Relaxed crystal structures

(NH4)2NaCrF6 (Fm-3m), relaxed in r2SCAN:
{"group": "Fm-3m", "cell": {"a": 8.472}, "sites": [["Na", "4a", 0, 0, 0], ["Cr", "4b", 0.5, 0.5, 0.5], ["N", "8c", 0.25, 0.25, 0.25], ["H", "32f", 0.3195, 0.3195, 0.3195], ["F", "24e", 0.2746, 0, 0]]}

Rb2NaCuF6 (Fm-3m), relaxed in r2SCAN:
{"group": "Fm-3m", "cell": {"a": 8.355}, "sites": [["Na", "4a", 0, 0, 0], ["Cu", "4b", 0.5, 0.5, 0.5], ["Rb", "8c", 0.25, 0.25, 0.25], ["F", "24e", 0.2726, 0, 0]]}

Na2LiCuF6 (Fm-3m), relaxed in r2SCAN:
{"group": "Fm-3m", "cell": {"a": 7.618}, "sites": [["Li", "4a", 0, 0, 0], ["Cu", "4b", 0.5, 0.5, 0.5], ["Na", "8c", 0.25, 0.25, 0.25], ["F", "24e", 0.2547, 0, 0]]}

Rb2NaAgF6 (Fm-3m), relaxed in r2SCAN:
{"group": "Fm-3m", "cell": {"a": 8.614}, "sites": [["Na", "4a", 0, 0, 0], ["Ag", "4b", 0.5, 0.5, 0.5], ["Rb", "8c", 0.25, 0.25, 0.25], ["F", "24e", 0.2594, 0, 0]]}

NaTl2CrF6 (Fm-3m), relaxed in r2SCAN:
{"group": "Fm-3m", "cell": {"a": 8.416}, "sites": [["Na", "4a", 0, 0, 0], ["Cr", "4b", 0.5, 0.5, 0.5], ["Tl", "8c", 0.25, 0.25, 0.25], ["F", "24e", 0.2719, 0, 0]]}

NaTl2WF6 (Fm-3m), relaxed in r2SCAN:
{"group": "Fm-3m", "cell": {"a": 8.607}, "sites": [["Na", "4a", 0, 0, 0], ["W", "4b", 0.5, 0.5, 0.5], ["Tl", "8c", 0.25, 0.25, 0.25], ["F", "24e", 0.2602, 0, 0]]}

NaAg2CuF6 (Fm-3m), relaxed in r2SCAN:
{"group": "Fm-3m", "cell": {"a": 7.999}, "sites": [["Na", "4a", 0, 0, 0], ["Cu", "4b", 0.5, 0.5, 0.5], ["Ag", "8c", 0.25, 0.25, 0.25], ["F", "24e", 0.2665, 0, 0]]}

Rb2NaSnF6 (Fm-3m), relaxed in r2SCAN:
{"group": "Fm-3m", "cell": {"a": 8.787}, "sites": [["Na", "4a", 0, 0, 0], ["Sn", "4b", 0.5, 0.5, 0.5], ["Rb", "8c", 0.25, 0.25, 0.25], ["F", "24e", 0.2567, 0, 0]]}

Rb2NaPbF6 (Fm-3m), relaxed in r2SCAN:
{"group": "Fm-3m", "cell": {"a": 8.922}, "sites": [["Na", "4a", 0, 0, 0], ["Pb", "4b", 0.5, 0.5, 0.5], ["Rb", "8c", 0.25, 0.25, 0.25], ["F", "24e", 0.2504, 0, 0]]}

Rb2NaAuF6 (Fm-3m), relaxed in r2SCAN:
{"group": "Fm-3m", "cell": {"a": 8.679}, "sites": [["Na", "4a", 0, 0, 0], ["Au", "4b", 0.5, 0.5, 0.5], ["Rb", "8c", 0.25, 0.25, 0.25], ["F", "24e", 0.2566, 0, 0]]}

Na2LiAgF6 (Fm-3m), relaxed in r2SCAN:
{"group": "Fm-3m", "cell": {"a": 7.967}, "sites": [["Li", "4a", 0, 0, 0], ["Ag", "4b", 0.5, 0.5, 0.5], ["Na", "8c", 0.25, 0.25, 0.25], ["F", "24e", 0.2436, 0, 0]]}
